Relaxed structures: F-43m ZnTe(110) on F-43m CdSe(110)

1 cell of ZnTe(110) on 1 of CdSe(110), with [1-10] along [1-10]; the film is strained by +0.4% and +0.4% in the plane and −0.2% along its normal. The learned potential PET-MAD placed the film on the substrate, for up to three pairs of terminations. DFT then relaxed up to 6 Å on each side of the interface, with the rest of the substrate held and the rest of the film rigid, and the same atoms of each slab alone.

The strained slab of F-43m ZnTe(110) alone (9 Te and 9 Zn atoms), relaxed in r2SCAN+rVV10:
18
Lattice="4.3211 0 0 0 6.1109 0 0 0 30.72" pbc="T T F"
Te 4.272 4.526 6.605
Zn 2.111 3.314 7.328
Zn 4.277 5.888 8.853
Te 2.115 1.304 8.953
Zn 2.118 2.858 11.092
Te 4.278 4.384 11.054
Te 2.118 1.312 13.211
Zn 4.28 5.904 13.211
Zn 2.119 2.848 15.359
Te 4.279 4.367 15.359
Te 2.118 1.312 17.506
Zn 4.28 5.904 17.506
Zn 2.119 2.858 19.625
Te 4.278 4.384 19.665
Te 2.115 1.305 21.765
Zn 4.277 5.887 21.866
Zn 2.111 3.312 23.391
Te 4.272 4.524 24.115
